Relaxed structures from a DFT study of gaseous ZnMe2(OMe2); name: (dimethyl ether)dimethylzinc

They can include metastable forms and fragments. An ion may have rearranged or come apart. Learned potentials proposed many of the starting structures.

The neutral form of ZnMe2(OMe2) (4 C, 12 H, 1 O and 1 Zn atoms, singlet), relaxed in ωB97X-D3(BJ):
18
pbc="F F F"
Zn -1.383 0.349 -0.245
C -2.111 -0.178 1.5
H -3.196 0.005 1.563
H -1.953 -1.252 1.703
H -1.642 0.383 2.328
C -1.176 1.014 -2.08
H -0.475 1.866 -2.132
H -2.134 1.36 -2.501
H -0.79 0.232 -2.758
C 1.893 -0.049 -0.806
O 0.859 -0.231 0.148
C 1.325 -0.771 1.373
H 1.434 0.366 -1.712
H 2.377 -1.013 -1.046
H 2.657 0.652 -0.424
H 1.788 -1.761 1.213
H 0.458 -0.875 2.037
H 2.068 -0.098 1.839

The cation of ZnMe2(OMe2) (4 C, 12 H, 1 O and 1 Zn atoms, charge +1, doublet), relaxed in ωB97X-D3(BJ):
18
pbc="F F F"
Zn 0.43 0.514 0.516
C 1.938 -0.834 1.262
H 2.56 -0.246 1.942
H 2.41 -1.121 0.312
H 1.292 -1.585 1.737
C 0.751 2.267 1.358
H -0.027 2.95 0.985
H 1.752 2.614 1.068
H 0.681 2.149 2.448
C -1.863 0.325 -1.39
O -0.78 -0.396 -0.755
C -0.71 -1.784 -1.146
H -1.724 0.303 -2.481
H -1.83 1.362 -1.029
H -2.821 -0.139 -1.113
H -0.549 -1.849 -2.233
H 0.135 -2.24 -0.616
H -1.645 -2.29 -0.866

The neutral form of ZnMe(OMe2) (3 C, 9 H, 1 O and 1 Zn atoms, doublet), relaxed in ωB97X-D3(BJ):
14
pbc="F F F"
Zn 0.578 -0.405 1.907
C -1.304 0.202 2.275
H -1.524 0.158 3.354
H -2.031 -0.442 1.751
H -1.451 1.242 1.937
C 1.755 -0.478 -1.226
O 0.622 -0.172 -0.429
C -0.483 0.301 -1.183
H 1.516 -1.269 -1.959
H 2.544 -0.833 -0.549
H 2.109 0.419 -1.765
H -0.811 -0.459 -1.914
H -0.221 1.23 -1.721
H -1.298 0.505 -0.477

The cation of ZnMe(OMe2) (3 C, 9 H, 1 O and 1 Zn atoms, charge +1, singlet), relaxed in ωB97X-D3(BJ):
14
pbc="F F F"
Zn 0.604 -0.872 0.409
C 1.624 -2.337 1.098
H 2.46 -1.952 1.699
H 2.018 -2.932 0.261
H 0.979 -2.97 1.726
C -1.02 1.606 0.568
O -0.415 0.592 -0.278
C -0.651 0.799 -1.698
H -2.109 1.596 0.415
H -0.597 2.587 0.309
H -0.784 1.357 1.611
H -1.734 0.776 -1.887
H -0.156 -0.017 -2.241
H -0.221 1.766 -1.994

The anion of ZnMe(OMe2) (3 C, 9 H, 1 O and 1 Zn atoms, charge -1, singlet), relaxed in ωB97X-D3(BJ):
14
pbc="F F F"
Zn 0.32 2.717 -0.332
C -0.391 1.769 1.467
H -0.371 2.517 2.288
H 0.231 0.908 1.789
H -1.438 1.414 1.368
C 1.342 -1.142 -0.622
O 0.188 -1.788 -1.122
C -0.975 -1.017 -0.886
H 1.47 -0.137 -1.067
H 2.209 -1.77 -0.879
H 1.291 -1.02 0.477
H -0.902 -0.02 -1.359
H -1.147 -0.863 0.195
H -1.826 -1.566 -1.318
